Relaxed structures: P4132 Mo3Al2C(110) on P-4m2 AlInP2(100) [zincblende (110)]

1 cell of Mo3Al2C(110) on 3 of AlInP2(100), with [001] along [011]; the film is strained by +1.8% and +1.2% in the plane and −0.9% along its normal. The learned potential PET-MAD placed the film on the substrate, for up to three pairs of terminations. DFT then relaxed up to 6 Å on each side of the interface, with the rest of the substrate held and the rest of the film rigid, and the same atoms of each slab alone.

The interface (39 Al, 12 C, 15 In, 36 Mo and 30 P atoms), relaxed in r2SCAN+rVV10:
132
Lattice="3.9996 5.688 0 -7.9992 5.688 0 0 0 48" pbc="T T F"
P -0.003 1.447 7.431
P -4.002 7.135 7.431
P -0.003 7.135 7.431
Al -2.002 2.474 8.105
Al -6.002 8.162 8.105
Al -2.002 8.162 8.105
In 0.002 0.021 9.556
In -3.998 5.709 9.556
In 0.002 5.709 9.556
P -2 4.163 9.723
P 2 4.163 9.723
P -2 9.851 9.723
P 0.001 1.526 11.643
P -3.999 7.214 11.643
P 0.001 7.214 11.643
Al -1.999 2.829 11.7
Al -5.998 8.517 11.7
Al -1.998 8.517 11.7
In 0 0 13.672
P -2 4.138 13.672
P 2 4.138 13.672
In -4 5.688 13.672
In 0 5.688 13.672
P -2 9.826 13.672
P 0 1.55 15.672
Al -2 2.844 15.672
Al 2 2.844 15.672
P -4 7.238 15.672
P 0 7.238 15.672
Al -2 8.532 15.672
In 0 0 17.672
P -2 4.138 17.672
P 2 4.138 17.672
In -4 5.688 17.672
In 0 5.688 17.672
P -2 9.826 17.672
P 0 1.55 19.672
Al -2 2.844 19.672
Al 2 2.844 19.672
P -4 7.238 19.672
P 0 7.238 19.672
Al -2 8.532 19.672
P -2.005 4.155 21.603
In 0.01 5.641 21.643
P 1.99 4.105 21.721
In -4.014 5.71 21.655
In 3.995 5.689 21.721
P -1.995 9.844 21.69
Al -1.933 2.718 23.473
P -4.063 7.473 23.537
P 0.018 7.245 23.585
Al -1.935 8.569 23.715
Al 1.828 2.914 23.825
P 0.002 1.381 23.853
In -3.773 5.763 25.217
P -1.917 4.074 25.322
P 1.53 4.187 25.889
P -1.849 9.412 25.977
In 0.092 6.936 26.071
In -3.895 11.272 26.107
Mo -3.422 3.926 27.261
Mo -0.583 4.446 27.301
Al 1.251 2.414 27.404
Al -5.197 5.935 27.501
Al -1.347 1.956 27.921
Al -2.619 6.461 27.974
Mo 2.126 4.904 28.273
Mo -1.908 9.07 28.485
Mo 0.021 6.96 28.806
C -3.913 9.838 28.799
Mo -7.253 6.051 29.071
C -3.885 3.416 29.222
Mo -4.657 8.017 29.16
C 0.235 4.941 29.259
Mo -1.919 4.223 29.695
Mo 0.63 3.06 30.047
Mo -4.543 5.314 30.053
Al -1.644 1.346 30.388
C -5.99 7 30.447
Al -2.336 7.059 30.423
Al 2.774 4.555 30.981
Al -2.768 9.544 31.005
Mo 0.02 8.5 31.241
Mo -0.172 5.65 31.28
Mo 0.589 0.875 31.968
Mo -4.613 7.552 31.957
Al -1.227 3.156 32.148
Al -2.773 5.24 32.169
Al 1.226 3.545 32.784
Al -5.218 4.873 32.784
C 0.008 7.049 32.805
Mo 2.006 6.288 33.175
Mo -1.988 7.819 33.168
Mo -4.001 9.897 33.532
C 0.016 0.65 33.993
Mo -3.387 3.069 33.986
Mo -0.602 5.348 33.991
C -3.993 7.769 33.988
Mo -5.988 7.058 34.449
Mo -0.61 2.568 34.81
Mo -3.377 5.852 34.809
Al -5.689 4.197 35.195
C -1.998 4.208 35.175
Al 1.702 4.222 35.196
Al 1.249 6.676 35.793
Al -1.238 7.431 35.793
Mo -7.947 5.67 36.046
Mo -4.037 8.433 36.047
Mo -3.346 3.702 36.732
Mo -0.646 4.718 36.734
Al 1.223 2.404 36.878
Al -5.215 6.014 36.877
Al -1.207 1.955 37.602
Al -2.781 6.463 37.599
C -3.995 9.895 37.611
Mo 1.979 4.938 37.9
Mo -1.968 9.17 37.9
Mo 0.004 7.052 38.205
C -3.969 3.472 38.735
C -0.015 4.945 38.737
Mo -7.487 5.775 38.963
Mo -4.505 8.328 38.965
Mo -1.995 4.213 39.217
Mo 0.673 2.977 39.359
Mo -4.662 5.444 39.357
C -5.996 7.05 39.556
Al -1.621 1.579 40.186
Al -2.369 6.843 40.185
Mo 0.211 5.76 40.537
Mo -0.201 8.352 40.534
Al 2.66 4.63 40.637
Al -2.651 9.476 40.636

The strained slab of P4132 Mo3Al2C(110) alone (24 Al, 12 C and 36 Mo atoms), relaxed in r2SCAN+rVV10:
72
Lattice="3.9996 5.688 0 -7.9992 5.688 0 0 0 26.88" pbc="T T F"
Al 1.159 2.473 6.811
Al -5.142 5.85 6.809
Mo -3.266 3.908 6.875
Mo -0.725 4.41 6.878
Al -1.426 1.804 7.15
Al -2.56 6.514 7.154
C -3.988 9.848 7.788
Mo 2.062 4.909 8.1
Mo -2.038 9.102 8.1
Mo 0.007 7.002 8.175
Mo -7.33 5.976 8.475
Mo -4.65 8.034 8.474
C -3.945 3.443 8.672
C -0.026 4.874 8.673
Mo -1.987 4.165 9.24
Mo 0.656 2.969 9.517
Mo -4.634 5.351 9.514
Al -1.6 1.333 9.776
C -5.989 7.004 9.824
Al -2.379 6.991 9.777
Al 2.779 4.574 10.54
Al -2.76 9.439 10.538
Mo -0.002 5.594 10.652
Mo 0.025 8.414 10.65
Mo -7.333 6.462 11.394
Mo -4.645 7.552 11.39
Al -1.218 3.099 11.615
Al -2.762 5.224 11.615
Al 1.231 3.497 12.235
Al -5.214 4.825 12.234
C 0.012 7.001 12.255
Mo 2.011 6.24 12.625
Mo -1.984 7.772 12.618
Mo -3.997 9.85 12.982
C 0.02 0.602 13.443
Mo -3.382 3.021 13.436
Mo -0.598 5.301 13.442
C -3.989 7.722 13.438
Mo -5.983 7.011 13.899
Mo -0.605 2.52 14.26
Mo -3.373 5.804 14.26
Al -5.684 4.149 14.645
C -1.993 4.16 14.625
Al 1.706 4.174 14.646
Al 1.254 6.629 15.243
Al -1.234 7.383 15.244
Mo -4.033 8.385 15.497
Mo -3.943 11.311 15.496
Mo -3.341 3.654 16.182
Mo -0.641 4.671 16.184
Al 1.227 2.357 16.328
Al -5.211 5.967 16.327
Al -2.776 6.415 17.049
Al -1.203 1.907 17.053
C -3.99 9.847 17.061
Mo -1.964 9.122 17.35
Mo 1.983 4.891 17.351
Mo 0.008 7.004 17.655
C -3.965 3.425 18.185
C -0.01 4.898 18.188
Mo -7.483 5.728 18.413
Mo -4.5 8.281 18.416
Mo -1.991 4.166 18.667
Mo 0.677 2.929 18.809
Mo -4.658 5.397 18.807
C -5.991 7.003 19.006
Al -1.616 1.531 19.636
Al -2.365 6.795 19.635
Mo 0.215 5.713 19.988
Mo -0.197 8.304 19.984
Al 2.664 4.582 20.087
Al -2.646 9.429 20.086

The interface (39 Al, 12 C, 15 In, 36 Mo and 30 P atoms), relaxed in r2SCAN+rVV10:
132
Lattice="3.9996 5.688 0 -7.9992 5.688 0 0 0 46.08" pbc="T T F"
P -2.005 3.938 6.587
P 1.995 3.938 6.587
P -2.005 9.625 6.587
In -4.005 5.266 7.169
In -0.006 5.266 7.169
In -4.005 10.954 7.169
P 0 1.528 8.725
Al -1.999 2.82 8.676
P -4 7.216 8.725
P 0 7.216 8.725
Al -5.999 8.508 8.676
Al -1.999 8.508 8.676
P -1.998 4.105 10.718
P 2.001 4.105 10.718
P -1.999 9.793 10.718
In -3.997 5.67 10.765
In 0.002 5.67 10.765
In -3.997 11.358 10.765
P 0 1.55 12.733
Al -2 2.844 12.733
Al 2 2.844 12.733
P -4 7.238 12.733
P 0 7.238 12.733
Al -2 8.532 12.733
In 0 0 14.733
P -2 4.138 14.733
P 2 4.138 14.733
In -4 5.688 14.733
In 0 5.688 14.733
P -2 9.826 14.733
P 0 1.55 16.733
Al -2 2.844 16.733
Al 2 2.844 16.733
P -4 7.238 16.733
P 0 7.238 16.733
Al -2 8.532 16.733
In 0 0 18.733
P -2 4.138 18.733
P 2 4.138 18.733
In -4 5.688 18.733
In 0 5.688 18.733
P -2 9.826 18.733
P 0.017 1.55 20.7
Al -1.987 2.841 20.685
P 0.014 7.257 20.727
Al -5.995 8.528 20.744
P -4.021 7.221 20.77
Al -2.002 8.523 20.794
P -2.046 4.35 22.523
In -3.862 11.236 22.589
In 0.081 5.716 22.72
P 2.047 4.16 22.751
In -4.185 5.683 22.8
P -1.983 9.572 22.953
Al -1.871 2.871 24.242
P 0.071 1.65 24.315
P 0.284 7.067 24.884
P -4.613 7.17 24.871
Al 2.303 3.741 25.091
Al -1.732 8.493 25.341
Mo -1.446 1.234 26.276
Al -4.806 5.314 26.403
Mo -6.648 7.29 26.351
Al -3.201 3.371 26.538
Al -3.459 10.523 26.76
Al -0.593 3.74 26.854
C -1.958 7.125 26.894
Mo -3.916 7.898 27.101
Mo 0.018 6.388 27.245
Mo 1.975 4.231 27.693
Mo -2.498 5.591 28.143
C 2.017 6.352 28.198
C -5.804 7.87 28.231
Mo -1.492 8.668 28.243
Mo 0.045 1.496 28.66
Mo -2.633 2.609 28.981
Mo -5.315 5.943 28.971
C -3.976 4.274 29.195
Al -0.347 4.294 29.347
Al -3.643 9.976 29.308
Al -0.774 6.742 30.01
Al -3.238 7.517 29.989
Mo 1.83 2.875 30.23
Mo 2.148 5.704 30.198
Mo -2.655 4.823 30.869
Mo -1.342 9.452 30.882
Al -0.776 2.488 31.108
Al -7.207 6.079 31.089
Al -4.767 6.467 31.732
Al 0.787 7.795 31.731
C 2.013 4.283 31.752
Mo 0.017 5.053 32.115
Mo -3.987 9.21 32.122
Mo -1.996 7.131 32.479
Mo 1.403 2.582 32.939
C -1.988 5.003 32.935
Mo 2.618 5.99 32.934
C -1.979 9.26 32.94
Mo -3.982 4.292 33.396
Mo -1.372 3.086 33.757
Mo -6.604 5.489 33.757
C 0.008 1.442 34.123
Al -4.292 7.143 34.143
Al 0.316 7.119 34.142
Al 0.767 4.665 34.741
Al -4.744 9.598 34.741
Mo -2.032 5.667 34.994
Mo -1.941 8.592 34.994
Mo 1.36 1.952 35.682
Mo 2.659 6.624 35.68
Al -3.21 3.248 35.824
Al -4.771 5.326 35.826
Al -0.775 3.697 36.547
C -1.989 7.129 36.559
Al -3.201 10.565 36.55
Mo 0.037 6.404 36.847
Mo -4.015 7.86 36.848
Mo 2.009 4.285 37.152
C 2.036 6.394 37.682
C -6.008 7.867 37.685
Mo -2.499 5.562 37.913
Mo -1.482 8.697 37.91
Mo 0.01 1.447 38.164
Mo -2.657 2.679 38.304
Mo -5.321 5.899 38.306
C -3.99 4.284 38.503
Al -0.364 4.077 39.132
Al -3.615 10.188 39.133
Mo 1.804 5.586 39.481
Mo -5.783 8.682 39.485
Al -0.645 6.71 39.583
Al -3.334 7.551 39.585

The interface (39 Al, 12 C, 15 In, 36 Mo and 30 P atoms), relaxed in r2SCAN+rVV10:
132
Lattice="3.9996 5.688 0 -7.9992 5.688 0 0 0 48" pbc="T T F"
P -0.003 1.447 7.236
P -4.002 7.135 7.236
P -0.003 7.135 7.236
Al -2.002 2.474 7.91
Al -6.002 8.162 7.91
Al -2.002 8.162 7.91
In 0.002 0.021 9.361
In -3.998 5.709 9.361
In 0.002 5.709 9.361
P -2 4.163 9.528
P 2 4.163 9.528
P -2 9.851 9.528
P 0.001 1.526 11.448
P -3.999 7.214 11.448
P 0.001 7.214 11.448
Al -1.999 2.829 11.505
Al -5.998 8.517 11.505
Al -1.998 8.517 11.505
In 0 0 13.477
P -2 4.138 13.477
P 2 4.138 13.477
In -4 5.688 13.477
In 0 5.688 13.477
P -2 9.826 13.477
P 0 1.55 15.477
Al -2 2.844 15.477
Al 2 2.844 15.477
P -4 7.238 15.477
P 0 7.238 15.477
Al -2 8.532 15.477
In 0 0 17.476
P -2 4.138 17.476
P 2 4.138 17.476
In -4 5.688 17.476
In 0 5.688 17.476
P -2 9.826 17.476
P 0 1.55 19.476
Al -2 2.844 19.476
Al 2 2.844 19.476
P -4 7.238 19.476
P 0 7.238 19.476
Al -2 8.532 19.476
P -2.006 4.164 21.427
P -1.947 9.908 21.439
In -4.022 11.326 21.435
P 1.98 4.096 21.507
In -0.001 5.682 21.479
In -3.94 5.756 21.543
Al -2.017 2.769 23.308
P -0.039 1.483 23.407
P -0.085 7.276 23.446
Al -5.985 8.391 23.467
Al -2.018 8.745 23.483
P -3.886 7.299 23.565
P -2.179 3.556 25.539
P 2.035 3.717 25.586
In 3.457 5.951 25.627
P -2.357 10.049 25.631
In 0.132 6.114 25.697
In -3.174 7.239 26.072
Al 0.1 3.153 26.71
Al -5.029 5.579 27.173
Mo -2.144 2.062 27.384
Mo -1.944 4.906 27.451
Mo -5.306 8.617 27.968
Al -0.846 7.436 28.148
Mo -2.756 9.37 28.137
Al 0.769 5.3 28.361
Al 3.426 5.795 28.536
C -2.161 3.478 28.932
Al -3.371 6.875 28.874
Mo -0.08 2.755 29.364
Mo -4.155 4.259 29.401
Mo -6.032 6.403 29.584
C 1.91 2.898 29.974
Mo -1.519 5.228 30.1
Mo 1.269 7.488 30.112
C -2.226 9.929 30.051
Mo -4.174 9.113 30.59
Mo -1.555 7.98 30.821
Mo 1.155 4.695 31.045
Al -0.463 0.597 31.187
Al -3.815 6.314 31.309
C -0.155 6.391 31.28
Al -0.89 3.058 31.946
Al -3.344 3.882 31.947
Mo -6.124 4.87 32.075
Mo -6.145 7.779 32.072
Mo -1.489 5.825 32.843
Mo 1.274 6.812 32.841
Al 3.122 4.513 33.031
Al -3.339 8.127 33.028
Al 0.669 4.14 33.67
C -6.104 6.316 33.691
Al -0.885 8.5 33.67
Mo -0.101 1.399 34.054
Mo -4.105 5.555 34.061
Mo -2.113 3.476 34.418
C -2.096 5.605 34.879
C 1.894 7.037 34.874
Mo -5.499 8.024 34.872
Mo -2.714 10.303 34.877
Mo -0.1 6.325 35.335
Mo 2.51 5.119 35.696
Mo -2.722 7.523 35.696
Al 0.204 3.445 36.065
Al -4.412 3.51 36.066
C -4.107 9.164 36.066
Al 0.686 1.028 36.72
Al -4.899 5.926 36.723
Mo -2.155 2.045 36.907
Mo -2.051 4.899 36.908
Mo -5.466 8.662 37.643
Mo -2.742 9.659 37.647
Al 0.667 5.288 37.724
Al -0.881 7.352 37.724
Al 3.127 5.678 38.401
Al -3.339 6.965 38.404
C -2.109 3.473 38.636
Mo -0.124 2.753 38.808
Mo -4.092 4.206 38.819
Mo -6.113 6.319 39.301
Mo -1.431 5.28 39.581
Mo 1.21 7.363 39.583
C 1.809 2.748 39.752
C -2.022 9.894 39.752
Mo -4.104 9.175 39.946
Mo 1.307 4.729 40.18
Mo -1.521 7.916 40.178
C -0.11 6.317 40.734
Al -0.519 0.67 40.797
Al -3.703 6.304 40.803

The strained slab of P4132 Mo3Al2C(110) alone (24 Al, 12 C and 36 Mo atoms), relaxed in r2SCAN+rVV10:
72
Lattice="3.9996 5.688 0 -7.9992 5.688 0 0 0 28" pbc="T T F"
Al 0.279 2.944 7.008
Al -5.931 6.462 7.327
Mo -2.296 2.386 7.67
Mo -1.711 4.766 7.702
Al 0.837 5.341 8.346
Al -0.883 7.515 8.317
Mo -5.344 8.97 8.434
Mo -2.674 9.678 8.364
Al 3.477 6.044 8.495
Al -3.455 6.952 8.723
C -2.139 3.609 9.368
Mo -0.119 2.87 9.621
Mo -4.121 4.366 9.572
Mo -5.988 6.493 9.946
Mo -1.362 5.424 10.181
Mo 1.244 7.455 10.198
C 1.888 2.928 10.299
C -2.187 10.009 10.267
Mo -4.101 9.164 10.783
Mo -1.439 8.095 11.101
Mo 1.272 4.785 11.19
Al -0.445 0.693 11.333
Al -3.668 6.447 11.392
C -0.08 6.458 11.518
Al -3.296 3.988 12.118
Al -0.841 3.165 12.152
Mo -6.081 4.975 12.283
Mo -6.071 7.899 12.335
Mo -1.442 5.932 13.045
Mo 1.322 6.919 13.043
Al 3.17 4.62 13.232
Al -3.291 8.234 13.23
Al 0.717 4.247 13.872
C -6.056 6.423 13.893
Al -0.838 8.607 13.872
Mo -0.053 1.505 14.256
Mo -4.058 5.662 14.263
Mo -2.066 3.583 14.62
C -2.049 5.712 15.081
C 1.942 7.143 15.076
Mo -5.451 8.131 15.074
Mo -2.666 10.41 15.079
Mo -0.053 6.432 15.537
Mo 2.558 5.226 15.898
Mo -2.674 7.63 15.898
Al -4.365 3.617 16.268
Al 0.252 3.552 16.267
C -4.06 9.271 16.267
Al 0.734 1.135 16.922
Al -4.852 6.032 16.925
Mo -2.107 2.152 17.109
Mo -2.004 5.006 17.11
Mo -5.418 8.769 17.845
Mo -2.694 9.766 17.848
Al 0.715 5.394 17.926
Al -0.834 7.459 17.926
Al 3.175 5.784 18.603
Al -3.291 7.071 18.606
C -2.062 3.58 18.838
Mo -0.077 2.86 19.01
Mo -4.044 4.312 19.021
Mo -6.066 6.426 19.503
Mo -1.383 5.386 19.782
Mo 1.258 7.47 19.785
C 1.857 2.855 19.953
C -5.974 4.313 19.954
Mo -4.056 9.282 20.148
Mo 1.355 4.835 20.382
Mo -1.473 8.023 20.38
C -0.063 6.424 20.936
Al -0.471 0.777 20.998
Al -3.655 6.411 21.005
